Relaxed crystal structures

SrSn3O2F10 (C2/m), relaxed in r2SCAN+rVV10:
{"group": "C2/m", "cell": {"a": 9.117, "b": 6.667, "c": 8.26, "beta": 116.17}, "sites": [["Sn", "2a", 0, 0, 0], ["Sr", "2c", 0, 0, 0.5], ["Sn", "4i", 0.4695, 0, 0.1756], ["O", "4g", 0, 0.305, 0], ["F", "4i", 0.1048, 0, 0.2621], ["F", "4i", 0.2212, 0, -0.0067], ["F", "4i", 0.3032, 0, 0.6442], ["F", "8j", 0.0928, 0.291, 0.7027]]}
